Relaxed structures from a DFT study of AlMe2Cl adsorbed on GaAs(100)-(2×2), ending in As-S pairs

They can include metastable forms and reference structures, such as a clean host or a free molecule. Learned potentials proposed many of the starting structures, and made any amorphous part.

A slab (AlAs36C2ClGa32H10S4), relaxed in r2SCAN+rVV10 with the first 36 atoms held:
86
Lattice="11.2952 0 0 0 11.2952 0 0 0 34" pbc="T T F"
H 3.928 4 5
H 10.191 4.471 5
H 9.575 9.648 5
H 4.544 10.119 5
As 6.583 0.917 6.046
As 1.889 1.906 6.046
As 0.935 6.565 6.046
As 7.536 7.554 6.046
As 3.643 3.648 6.442
As 10.476 4.823 6.442
As 9.291 9.296 6.442
As 4.828 10.471 6.442
Ga 2.82 0.202 7.57
Ga 5.652 2.622 7.57
Ga 0.201 2.829 7.589
Ga 2.623 5.642 7.589
Ga 8.467 5.849 7.57
Ga 0.004 8.27 7.57
Ga 5.848 8.477 7.589
Ga 8.271 11.29 7.589
As 9.883 1.412 8.9
As 7.059 4.236 8.859
As 4.236 7.059 8.9
As 1.412 9.883 8.859
As 4.236 1.412 9.121
As 9.883 7.059 9.121
As 1.412 4.236 9.159
As 7.059 9.883 9.159
Ga 0 0 10.432
Ga 5.648 0 10.432
Ga 2.824 2.824 10.432
Ga 8.471 2.824 10.432
Ga 0 5.648 10.432
Ga 5.648 5.648 10.432
Ga 2.824 8.471 10.432
Ga 8.471 8.471 10.432
As 1.452 1.361 11.844
As 7.023 1.461 11.845
As 4.3 4.183 11.836
As 9.819 4.292 11.848
As 1.367 7.111 11.847
As 9.945 9.827 11.842
As 4.173 9.936 11.84
As 7.103 7.008 11.851
Ga 8.499 -0.001 13.098
Ga 11.272 2.823 13.098
Ga 2.84 5.638 13.088
Ga 5.627 8.477 13.093
Ga 5.664 2.84 13.406
Ga 8.456 5.635 13.432
Ga 0.009 8.482 13.422
Ga 2.814 11.284 13.41
As 9.892 1.405 14.444
As 1.427 4.216 14.408
As 4.237 7.05 14.426
As 7.05 9.897 14.411
As 4.233 1.429 14.868
As 7.06 4.227 14.945
As 9.885 7.057 14.914
As 1.404 9.891 14.93
Ga 2.85 8.18 16.037
Ga 5.906 11.29 16.044
Ga 11.195 0.235 16.11
Ga 8.593 2.591 16.095
Ga 2.61 2.913 16.087
Ga 0.224 5.507 16.053
Ga 5.525 5.861 16.08
Ga 8.249 8.599 16.056
S 4.803 9.302 17.131
S 10.429 3.691 17.233
S 3.691 4.768 17.239
S 9.344 10.421 17.238
As 7.694 0.774 17.61
As 0.807 2.05 17.615
As 2.027 6.398 17.586
As 6.457 7.667 17.584
H 1.585 9.955 18.232
Cl 4.15 1.109 18.532
C 2.055 9.841 19.217
Al 3.956 10.309 19.211
H 1.862 8.819 19.556
H 1.514 10.513 19.892
H 6.266 10.118 20.3
C 5.247 9.836 20.582
H 5.251 8.762 20.789
H 5.023 10.346 21.524

A slab (AlAs36C2ClGa32H10S4), relaxed in r2SCAN+rVV10 with the first 36 atoms held:
86
Lattice="11.2952 0 0 0 11.2952 0 0 0 34" pbc="T T F"
H 3.928 4 5
H 10.191 4.471 5
H 9.575 9.648 5
H 4.544 10.119 5
As 6.583 0.917 6.046
As 1.889 1.906 6.046
As 0.935 6.565 6.046
As 7.536 7.554 6.046
As 3.643 3.648 6.442
As 10.476 4.823 6.442
As 9.291 9.296 6.442
As 4.828 10.471 6.442
Ga 2.82 0.202 7.57
Ga 5.652 2.622 7.57
Ga 0.201 2.829 7.589
Ga 2.623 5.642 7.589
Ga 8.467 5.849 7.57
Ga 0.004 8.27 7.57
Ga 5.848 8.477 7.589
Ga 8.271 11.29 7.589
As 9.883 1.412 8.9
As 7.059 4.236 8.859
As 4.236 7.059 8.9
As 1.412 9.883 8.859
As 4.236 1.412 9.121
As 9.883 7.059 9.121
As 1.412 4.236 9.159
As 7.059 9.883 9.159
Ga 0 0 10.432
Ga 5.648 0 10.432
Ga 2.824 2.824 10.432
Ga 8.471 2.824 10.432
Ga 0 5.648 10.432
Ga 5.648 5.648 10.432
Ga 2.824 8.471 10.432
Ga 8.471 8.471 10.432
As 1.455 1.359 11.847
As 7.017 1.46 11.844
As 4.297 4.181 11.84
As 9.823 4.291 11.836
As 7.101 7.014 11.845
As 9.947 9.827 11.848
As 4.172 9.937 11.843
As 1.369 7.111 11.851
Ga 8.495 0.001 13.097
Ga 11.263 2.816 13.088
Ga 2.853 5.651 13.094
Ga 5.623 8.474 13.098
Ga 5.664 2.841 13.41
Ga 8.462 5.637 13.406
Ga 0.015 8.483 13.432
Ga 2.808 11.276 13.422
As 9.864 1.427 14.442
As 1.404 4.237 14.392
As 4.251 7.049 14.446
As 7.054 9.891 14.409
As 4.244 1.403 14.893
As 7.077 4.233 14.906
As 9.877 7.06 14.909
As 1.41 9.884 14.95
Ga 2.535 2.852 16.011
Ga 11.158 0.225 16.079
Ga 8.562 2.61 16.112
Ga 0.215 5.525 16.055
Ga 5.644 5.907 16.072
Ga 2.952 8.248 16.081
Ga 8.241 8.594 16.069
Ga 5.885 11.194 16.083
S 3.651 4.795 17.133
S 10.426 3.7 17.237
S 4.783 9.354 17.237
S 9.332 10.421 17.233
As 7.685 0.794 17.614
As 0.766 2.041 17.586
As 2.008 6.444 17.584
As 6.437 7.71 17.611
H 4.319 1.58 18.201
Cl 6.751 4.157 18.56
C 4.201 2.031 19.194
Al 4.652 3.937 19.215
H 3.179 1.828 19.526
H 4.874 1.481 19.86
H 4.432 6.236 20.318
C 4.159 5.214 20.593
H 3.084 5.206 20.797
H 4.669 4.989 21.535

A slab (AlAs36C2ClGa32H10S4), relaxed in r2SCAN+rVV10 with the first 36 atoms held:
86
Lattice="11.2952 0 0 0 11.2952 0 0 0 34" pbc="T T F"
H 3.928 4 5
H 10.191 4.471 5
H 9.575 9.648 5
H 4.544 10.119 5
As 6.583 0.917 6.046
As 1.889 1.906 6.046
As 0.935 6.565 6.046
As 7.536 7.554 6.046
As 3.643 3.648 6.442
As 10.476 4.823 6.442
As 9.291 9.296 6.442
As 4.828 10.471 6.442
Ga 2.82 0.202 7.57
Ga 5.652 2.622 7.57
Ga 0.201 2.829 7.589
Ga 2.623 5.642 7.589
Ga 8.467 5.849 7.57
Ga 0.004 8.27 7.57
Ga 5.848 8.477 7.589
Ga 8.271 11.29 7.589
As 9.883 1.412 8.9
As 7.059 4.236 8.859
As 4.236 7.059 8.9
As 1.412 9.883 8.859
As 4.236 1.412 9.121
As 9.883 7.059 9.121
As 1.412 4.236 9.159
As 7.059 9.883 9.159
Ga 0 0 10.432
Ga 5.648 0 10.432
Ga 2.824 2.824 10.432
Ga 8.471 2.824 10.432
Ga 0 5.648 10.432
Ga 5.648 5.648 10.432
Ga 2.824 8.471 10.432
Ga 8.471 8.471 10.432
As 1.455 1.359 11.845
As 7.018 1.463 11.837
As 4.3 4.182 11.842
As 9.822 4.29 11.848
As 7.104 7.007 11.849
As 1.366 7.115 11.84
As 9.947 9.826 11.848
As 4.173 9.937 11.844
Ga 11.28 2.823 13.095
Ga 2.845 5.657 13.081
Ga 5.628 8.472 13.096
Ga 8.481 11.29 13.087
Ga 5.668 2.83 13.412
Ga 8.458 5.632 13.43
Ga 0.017 8.477 13.426
Ga 2.812 11.288 13.42
As 9.867 1.415 14.424
As 1.427 4.238 14.394
As 4.232 7.061 14.431
As 7.043 9.897 14.412
As 4.255 1.405 14.885
As 7.058 4.227 14.943
As 9.887 7.054 14.911
As 1.424 9.872 14.942
Ga 11.125 0.155 16.039
Ga 2.692 2.976 16.032
Ga 8.23 8.575 16.045
Ga 8.566 2.574 16.093
Ga 0.245 5.532 16.056
Ga 5.538 5.876 16.073
Ga 2.951 8.237 16.102
Ga 5.854 11.177 16.1
S 10.434 3.679 17.239
S 9.325 10.41 17.242
S 3.696 4.788 17.252
S 4.796 9.314 17.26
As 0.802 2.045 17.384
As 7.672 0.768 17.609
As 2.033 6.424 17.593
As 6.449 7.672 17.576
Cl 3.76 1.202 18.596
H 1.177 10.309 19.236
Al 1.851 1.449 19.693
C 1.072 10.995 20.084
H 2.234 3.906 20.304
H 0.008 11.056 20.326
C 1.806 3.038 20.814
H 1.574 10.524 20.934
H 0.786 3.298 21.11
H 2.381 2.889 21.733

A slab (As36Ga32H4S4), relaxed in r2SCAN+rVV10 with the first 36 atoms held:
76
Lattice="11.2952 0 0 0 11.2952 0 0 0 30" pbc="T T F"
H 3.928 4 5
H 10.191 4.471 5
H 9.575 9.648 5
H 4.544 10.119 5
As 6.583 0.917 6.046
As 1.889 1.906 6.046
As 0.935 6.565 6.046
As 7.536 7.554 6.046
As 3.643 3.648 6.442
As 10.476 4.823 6.442
As 9.291 9.296 6.442
As 4.828 10.471 6.442
Ga 2.82 0.202 7.57
Ga 5.652 2.622 7.57
Ga 0.201 2.829 7.589
Ga 2.623 5.642 7.589
Ga 8.467 5.849 7.57
Ga 0.004 8.27 7.57
Ga 5.848 8.477 7.589
Ga 8.271 11.29 7.589
As 9.883 1.412 8.9
As 7.059 4.236 8.859
As 4.236 7.059 8.9
As 1.412 9.883 8.859
As 4.236 1.412 9.121
As 9.883 7.059 9.121
As 1.412 4.236 9.159
As 7.059 9.883 9.159
Ga 0 0 10.432
Ga 5.648 0 10.432
Ga 2.824 2.824 10.432
Ga 8.471 2.824 10.432
Ga 0 5.648 10.432
Ga 5.648 5.648 10.432
Ga 2.824 8.471 10.432
Ga 8.471 8.471 10.432
As 1.456 1.359 11.845
As 7.015 1.464 11.845
As 4.302 4.177 11.843
As 9.817 4.294 11.843
As 7.103 7.007 11.845
As 1.368 7.112 11.845
As 9.95 9.825 11.842
As 4.17 9.941 11.843
Ga 8.495 -0.001 13.085
Ga 11.271 2.824 13.084
Ga 2.848 5.647 13.085
Ga 5.623 8.472 13.086
Ga 5.664 2.835 13.427
Ga 8.455 5.637 13.428
Ga 0.016 8.483 13.427
Ga 2.808 11.284 13.427
As 9.883 1.412 14.425
As 1.411 4.236 14.39
As 4.235 7.06 14.425
As 7.059 9.884 14.391
As 4.234 1.413 14.909
As 7.058 4.237 14.946
As 9.883 7.061 14.909
As 1.411 9.884 14.945
Ga 11.18 0.235 16.078
Ga 8.584 2.59 16.077
Ga 2.589 2.94 16.052
Ga 0.234 5.533 16.051
Ga 5.532 5.883 16.078
Ga 2.936 8.238 16.077
Ga 8.236 8.587 16.052
Ga 5.881 11.182 16.051
S 10.433 3.694 17.223
S 3.683 4.779 17.224
S 4.784 9.344 17.22
S 9.331 10.427 17.224
As 7.68 0.777 17.579
As 0.788 2.049 17.578
As 2.033 6.425 17.579
As 6.434 7.699 17.578
